Relaxed structures: Cmcm YGe(001) on P-3m1 Ge2Sb2Te5(0001)

4 cells of YGe(001) on 6 of Ge2Sb2Te5(0001), with [100] along [11-20]; the film is strained by +3.2% and −0.8% in the plane and +0.0% along its normal. The learned potential PET-MAD placed the film on the substrate, for up to three pairs of terminations. DFT then relaxed up to 6 Å on each side of the interface, with the rest of the substrate held and the rest of the film rigid, and the same atoms of each slab alone.

The interface (48 Ge, 24 Sb, 60 Te and 24 Y atoms), relaxed in r2SCAN+rVV10:
156
Lattice="4.2433 0 0 0 22.0486 0 0 0 57.6" pbc="T T F"
Te 2.125 1.227 6.667
Te 0.003 4.902 6.667
Te 2.125 8.577 6.667
Te 0.003 12.251 6.667
Te 2.125 15.926 6.667
Te 0.003 19.601 6.667
Sb 0.006 0.004 8.373
Sb 2.127 3.679 8.373
Sb 0.006 7.353 8.373
Sb 2.127 11.028 8.373
Sb 0.006 14.703 8.373
Sb 2.127 18.378 8.373
Te 0.002 2.452 10.389
Te 2.124 6.127 10.389
Te 0.002 9.802 10.389
Te 2.124 13.476 10.389
Te 0.002 17.151 10.389
Te 2.124 20.826 10.389
Ge 2.122 1.225 12.049
Ge 0 4.9 12.049
Ge 2.122 8.575 12.049
Ge 0 12.249 12.049
Ge 2.122 15.924 12.049
Ge 0 19.599 12.049
Te 0 0 13.768
Te 2.122 3.675 13.768
Te 0 7.35 13.768
Te 2.122 11.024 13.768
Te 0 14.699 13.768
Te 2.122 18.374 13.768
Ge 0 2.45 15.486
Ge 2.122 6.125 15.486
Ge 0 9.799 15.486
Ge 2.122 13.474 15.486
Ge 0 17.149 15.486
Ge 2.122 20.824 15.486
Te 2.122 1.225 17.146
Te 0 4.9 17.146
Te 2.122 8.575 17.146
Te 0 12.249 17.146
Te 2.122 15.924 17.146
Te 0 19.599 17.146
Sb 0 0 19.175
Sb 2.122 3.675 19.175
Sb 0 7.35 19.175
Sb 2.122 11.024 19.175
Sb 0 14.699 19.175
Sb 2.122 18.374 19.175
Te 0 2.45 20.878
Te 2.122 6.125 20.878
Te 0 9.799 20.878
Te 2.122 13.474 20.878
Te 0 17.149 20.878
Te 2.122 20.824 20.878
Te 2.122 1.225 23.988
Te 0 4.9 23.988
Te 2.122 8.575 23.988
Te 0 12.249 23.988
Te 2.122 15.924 23.988
Te 0 19.599 23.988
Sb 0 0 25.691
Sb 2.122 3.675 25.691
Sb 0 7.35 25.691
Sb 2.122 11.024 25.691
Sb 0 14.699 25.691
Sb 2.122 18.374 25.691
Te 0 2.45 27.72
Te 2.122 6.125 27.72
Te 0 9.799 27.72
Te 2.122 13.474 27.72
Te 0 17.149 27.72
Te 2.122 20.824 27.72
Ge 2.122 1.225 29.379
Ge 0 4.9 29.379
Ge 2.122 8.575 29.379
Ge 0 12.249 29.379
Ge 2.122 15.924 29.379
Ge 0 19.599 29.379
Te 0 0 31.098
Te 2.122 3.675 31.098
Te 0 7.35 31.098
Te 2.122 11.024 31.098
Te 0 14.699 31.098
Te 2.122 18.374 31.098
Ge 0 2.45 32.817
Ge 2.122 6.125 32.817
Ge 0 9.799 32.817
Ge 2.122 13.474 32.817
Ge 0 17.149 32.817
Ge 2.122 20.824 32.817
Te 2.172 15.838 34.345
Te 2.118 1.254 34.454
Te 4.243 4.948 34.462
Te 2.12 8.581 34.454
Te 0.009 19.554 34.457
Te 4.234 12.23 34.729
Sb 2.121 3.629 36.319
Sb 4.239 7.378 36.434
Sb 0.012 21.772 36.435
Sb 2.078 11.093 36.492
Sb 0.748 15.479 36.778
Sb 1.917 18.102 37.321
Te 0.002 2.42 37.963
Te 2.117 6.179 38.148
Te 2.046 13.446 38.439
Te 2.133 21.334 38.425
Te 4.216 9.632 38.641
Te 3.994 17.329 39.392
Y 2.072 8.333 40.659
Y 4.161 13.978 40.708
Y 1.992 19.414 40.827
Y 4.172 2.846 40.988
Ge 2.056 4.923 40.972
Ge 4.151 21.6 41.035
Ge 4.177 10.82 41.099
Ge 1.993 16.056 41.143
Ge 4.187 8.829 42.779
Y 4.178 5.824 42.909
Y 2.038 0.298 43.001
Ge 2.051 3.365 43.038
Y 2.056 11.314 42.981
Ge 2.067 14.351 42.986
Y 4.149 16.885 43.012
Ge 4.148 19.94 42.98
Y 2.056 8.241 44.928
Y 4.171 2.718 45.003
Ge 2.053 5.213 44.959
Ge 4.176 10.739 44.974
Y 4.175 13.743 44.98
Ge 2.039 16.205 44.998
Y 2.04 19.235 44.984
Ge 4.165 21.722 44.992
Y 2.05 0.215 46.963
Ge 2.05 3.265 46.951
Y 4.171 5.727 46.963
Ge 4.172 8.777 46.951
Y 2.05 11.239 46.963
Ge 2.05 14.289 46.951
Y 4.171 16.752 46.963
Ge 4.172 19.801 46.951
Y 4.173 2.707 48.999
Ge 2.05 5.151 48.96
Y 2.051 8.219 48.999
Ge 4.172 10.663 48.96
Y 4.173 13.731 48.999
Ge 2.05 16.175 48.96
Y 2.051 19.243 48.999
Ge 4.172 21.687 48.96
Y 2.05 0.148 50.924
Y 4.172 5.66 50.924
Y 2.05 11.172 50.924
Y 4.172 16.684 50.924
Ge 2.048 3.557 50.984
Ge 4.169 9.069 50.984
Ge 2.048 14.581 50.984
Ge 4.169 20.093 50.984

The strained slab of Cmcm YGe(001) alone (24 Ge and 24 Y atoms), relaxed in r2SCAN+rVV10:
48
Lattice="4.2433 0 0 0 22.0486 0 0 0 23.04" pbc="T T F"
Ge 2.12 4.715 6.471
Ge 4.241 10.227 6.471
Ge 2.12 15.739 6.471
Ge 4.241 21.252 6.471
Y 4.242 2.624 6.57
Y 2.12 8.136 6.57
Y 4.242 13.648 6.57
Y 2.12 19.16 6.57
Y 2.12 0.089 8.477
Ge 2.12 3.176 8.522
Y 4.242 5.601 8.477
Ge 4.242 8.688 8.522
Y 2.12 11.114 8.477
Ge 2.12 14.2 8.522
Y 4.242 16.626 8.477
Ge 4.242 19.713 8.522
Y 4.242 2.55 10.52
Ge 2.12 5.051 10.523
Y 2.12 8.062 10.52
Ge 4.241 10.563 10.523
Y 4.242 13.575 10.52
Ge 2.12 16.075 10.523
Y 2.12 19.087 10.52
Ge 4.241 21.587 10.523
Y 2.12 0.094 12.502
Ge 2.12 3.143 12.49
Y 4.241 5.606 12.502
Ge 4.242 8.656 12.49
Y 2.12 11.118 12.502
Ge 2.12 14.168 12.49
Y 4.241 16.63 12.502
Ge 4.242 19.68 12.49
Y 0 2.585 14.539
Ge 2.12 5.029 14.499
Y 2.121 8.097 14.539
Ge 4.242 10.541 14.499
Y 0 13.609 14.539
Ge 2.12 16.053 14.499
Y 2.121 19.121 14.539
Ge 4.242 21.566 14.499
Y 2.12 0.026 16.464
Ge 2.118 3.435 16.523
Y 4.242 5.538 16.464
Ge 4.239 8.947 16.523
Y 2.12 11.05 16.464
Ge 2.118 14.459 16.523
Y 4.242 16.563 16.464
Ge 4.239 19.972 16.523
